Relaxed point defects in Cu2ZnSnTe2Se2 (C2)

Each is one defect in a periodic cell, named by the atoms that it adds and removes. Nearby atoms may have rearranged, and its site needn't be the most stable one. Unless it was free, the lattice is the bulk crystal's, which may come from another functional.

Zn in place of one Cu atom (Cu31Se32Sn16Te32Zn17, charge +1), relaxed in r2SCAN+rVV10:
128
Lattice="15.741 0 -5.2363 5.2267 11.7637 -10.509 -5.2267 11.7637 10.509" pbc="T T T"
Sn 19.626 11.683 -13.13
Se 17.586 10.243 -12.443
Cu 15.798 11.766 -11.942
Te 13.883 10.327 -11.043
Zn 11.853 11.918 -10.524
Te 16.263 7.429 -9.957
Te 9.786 10.323 -9.973
Te 16.266 13.313 -9.957
Zn 7.791 11.757 -9.051
Cu 14.357 8.836 -9.028
Cu 14.36 14.723 -9.03
Se 12.579 7.288 -8.544
Se 5.963 10.19 -8.535
Se 12.6 13.156 -8.536
Sn 10.538 14.605 -7.926
Sn 17.058 17.519 -7.895
Sn 10.501 8.664 -7.839
Se 14.968 4.372 -7.188
Se 8.397 7.295 -7.187
Se 14.982 10.245 -7.181
Se 8.424 13.212 -7.164
Se 14.976 16.134 -7.181
Cu 13.179 5.892 -6.685
Cu 6.63 8.82 -6.667
Cu 13.202 11.768 -6.677
Cu 6.592 14.712 -6.7
Cu 13.182 17.649 -6.684
Te 11.257 4.46 -5.79
Te 4.693 7.396 -5.793
Te 11.276 10.347 -5.777
Te 4.691 13.281 -5.78
Te 11.264 16.217 -5.779
Zn 9.182 17.76 -5.253
Zn 15.744 20.671 -5.284
Zn 15.708 3.092 -5.219
Zn 9.18 5.987 -5.231
Zn 2.62 8.937 -5.249
Zn 9.19 11.85 -5.207
Zn 2.613 14.833 -5.247
Te 13.631 1.558 -4.714
Te 7.079 4.493 -4.707
Te 13.651 7.434 -4.696
Te 7.086 10.372 -4.691
Te 13.654 13.315 -4.693
Te 7.088 16.247 -4.712
Te 13.646 19.197 -4.698
Cu 11.72 2.961 -3.777
Cu 5.166 5.894 -3.783
Cu 11.74 8.839 -3.767
Cu 5.165 11.775 -3.776
Cu 11.74 14.717 -3.772
Cu 5.174 17.653 -3.788
Cu 11.728 20.597 -3.782
Se 9.957 1.397 -3.285
Se 3.395 4.336 -3.294
Se 9.968 7.282 -3.285
Se 3.395 10.221 -3.293
Se 9.966 13.166 -3.281
Se 3.402 16.105 -3.289
Se 9.964 19.037 -3.287
Sn 7.884 20.459 -2.65
Sn 7.888 2.829 -2.643
Sn 1.318 5.762 -2.647
Sn 14.43 5.765 -2.622
Sn 7.884 8.691 -2.635
Sn 1.318 11.646 -2.65
Sn 7.874 14.574 -2.637
Se 5.802 1.429 -1.945
Se 12.352 4.366 -1.927
Se 5.791 7.313 -1.941
Se 12.36 10.251 -1.919
Se 5.789 13.189 -1.934
Se 12.363 16.132 -1.928
Se 5.804 19.061 -1.937
Cu 3.999 20.561 -1.459
Cu 4.034 2.963 -1.437
Cu 10.566 5.889 -1.426
Cu 4.004 8.831 -1.437
Cu 10.571 11.772 -1.424
Cu 4.003 14.708 -1.436
Cu 10.571 17.647 -1.432
Te 2.05 1.547 -0.605
Te 8.644 4.459 -0.528
Te 2.086 7.401 -0.54
Te 8.646 10.339 -0.534
Te 2.085 13.279 -0.537
Te 8.653 16.216 -0.534
Te 2.081 19.147 -0.541
Zn 6.574 6.007 0
Zn 0.009 8.938 0.006
Zn 6.566 11.872 0.007
Zn 0.011 14.817 -0.003
Zn 6.572 17.747 0.01
Te 4.464 4.509 0.543
Te 4.468 10.377 0.546
Te 4.474 16.255 0.547
Te 11.034 7.438 0.558
Te 11.033 13.322 0.563
Cu 2.549 5.905 1.471
Cu 9.111 8.834 1.473
Cu 2.555 11.779 1.47
Cu 9.113 14.719 1.478
Cu 2.555 17.649 1.469
Se 0.776 4.352 1.962
Se 7.347 7.277 1.969
Se 0.787 10.222 1.961
Se 7.341 13.165 1.963
Se 0.788 16.097 1.961
Sn 5.266 8.698 2.607
Sn -1.294 11.635 2.606
Sn 11.824 11.594 2.585
Sn 5.261 14.58 2.617
Sn -1.29 17.517 2.6
Se 3.181 7.311 3.317
Se 9.727 10.252 3.323
Se 3.179 13.19 3.317
Cu 1.391 8.828 3.813
Cu 7.935 11.768 3.815
Cu 1.393 14.708 3.817
Te -0.522 7.394 4.717
Te 6.026 10.334 4.721
Te -0.527 13.278 4.713
Zn -2.601 8.924 5.247
Zn -2.6 14.816 5.248
Zn 3.955 11.879 5.258
Te 1.858 10.374 5.797
Cu -0.052 11.777 6.717
Se -1.811 10.212 7.211

Cu in place of one Zn atom (Cu33Se32Sn16Te32Zn15, charge -1), loosely relaxed in r2SCAN+rVV10:
128
Lattice="15.741 0 -5.2363 5.2267 11.7637 -10.509 -5.2267 11.7637 10.509" pbc="T T T"
Sn 19.639 11.671 -13.18
Se 17.581 10.247 -12.43
Cu 15.791 11.773 -11.945
Te 13.862 10.347 -11.04
Zn 11.783 11.883 -10.507
Te 9.668 10.408 -9.965
Te 16.261 13.32 -9.954
Te 16.271 7.437 -9.949
Cu 7.753 11.81 -9.057
Cu 14.346 8.836 -9.036
Cu 14.342 14.723 -9.035
Se 12.585 7.272 -8.528
Se 5.993 10.237 -8.543
Se 12.571 13.164 -8.54
Sn 17 5.732 -7.878
Sn 10.497 8.706 -7.924
Sn 17.049 11.639 -7.888
Sn 10.484 14.583 -7.899
Se 8.409 7.32 -7.191
Se 14.966 10.248 -7.18
Se 8.397 13.2 -7.189
Se 14.97 16.136 -7.183
Se 14.975 4.324 -7.145
Cu 13.213 5.868 -6.691
Cu 6.609 8.835 -6.699
Cu 13.173 11.767 -6.683
Cu 6.603 14.729 -6.712
Cu 13.177 17.657 -6.685
Te 11.266 4.464 -5.783
Te 4.694 7.399 -5.795
Te 11.25 10.329 -5.791
Te 4.69 13.275 -5.808
Te 11.254 16.222 -5.789
Zn 9.184 5.995 -5.251
Zn 2.616 8.939 -5.258
Zn 9.184 11.884 -5.255
Zn 2.626 14.819 -5.271
Zn 9.177 17.765 -5.249
Te 13.701 1.602 -4.734
Te 7.084 4.496 -4.699
Te 13.652 7.421 -4.691
Te 7.081 10.379 -4.709
Te 13.648 13.318 -4.696
Te 7.078 16.261 -4.716
Te 13.649 19.204 -4.698
Cu 11.771 2.943 -3.789
Cu 5.154 5.892 -3.785
Cu 11.74 8.831 -3.778
Cu 5.162 11.784 -3.794
Cu 11.727 14.721 -3.776
Cu 5.169 17.668 -3.786
Cu 11.728 20.608 -3.779
Se 9.981 1.411 -3.291
Se 3.377 4.349 -3.285
Se 9.963 7.281 -3.284
Se 3.395 10.225 -3.293
Se 9.954 13.165 -3.283
Se 3.398 16.105 -3.297
Se 9.957 19.049 -3.287
Sn 7.875 2.798 -2.643
Sn 7.877 8.699 -2.644
Sn 14.444 11.64 -2.632
Sn 7.878 14.596 -2.641
Sn 1.319 17.525 -2.649
Sn 14.436 17.525 -2.632
Sn 7.876 20.469 -2.64
Se 5.769 1.437 -1.931
Se 12.375 4.375 -1.937
Se 5.79 7.309 -1.938
Se 12.356 10.253 -1.93
Se 5.796 13.193 -1.94
Se 12.354 16.132 -1.924
Se 5.792 19.079 -1.93
Cu 3.964 2.933 -1.428
Cu 10.58 5.885 -1.432
Cu 3.992 8.822 -1.44
Cu 10.569 11.774 -1.424
Cu 4.005 14.713 -1.438
Cu 10.563 17.656 -1.427
Cu 4.003 20.606 -1.435
Te 2.02 1.575 -0.51
Te 8.647 4.457 -0.542
Te 2.075 7.386 -0.547
Te 8.644 10.341 -0.531
Te 2.078 13.281 -0.544
Te 8.647 16.221 -0.52
Te 2.079 19.168 -0.539
Cu 0.005 3.078 0.002
Zn 6.568 5.991 0.007
Zn 0.004 8.919 -0.003
Zn 6.569 11.886 0.013
Zn 0.005 14.823 -0.001
Zn 6.577 17.768 0.014
Zn 0.005 20.726 -0.001
Te 4.461 4.502 0.544
Te 4.472 10.373 0.545
Te 11.033 7.435 0.556
Te 11.037 13.308 0.568
Te 4.474 16.261 0.551
Cu 2.53 5.89 1.479
Cu 9.122 8.843 1.482
Cu 2.556 11.778 1.468
Cu 9.128 14.73 1.493
Cu 2.557 17.666 1.471
Se 0.788 4.311 1.921
Se 7.344 7.287 1.966
Se 0.783 10.221 1.957
Se 7.351 13.167 1.97
Se 0.782 16.108 1.962
Sn -1.243 5.732 2.594
Sn 5.259 8.702 2.623
Sn 5.271 14.586 2.615
Se 3.172 7.313 3.318
Se 9.753 10.261 3.321
Se 3.181 13.194 3.319
Cu 1.385 8.833 3.822
Cu 7.967 11.79 3.843
Cu 1.39 14.714 3.821
Te -0.542 7.402 4.711
Te 6.042 10.354 4.721
Te -0.535 13.283 4.716
Zn -2.607 8.94 5.253
Zn 3.964 11.886 5.269
Zn -2.618 14.821 5.27
Te 1.863 10.387 5.805
Cu -0.061 11.781 6.728
Se -1.834 10.221 7.207
Sn -3.888 11.669 7.898
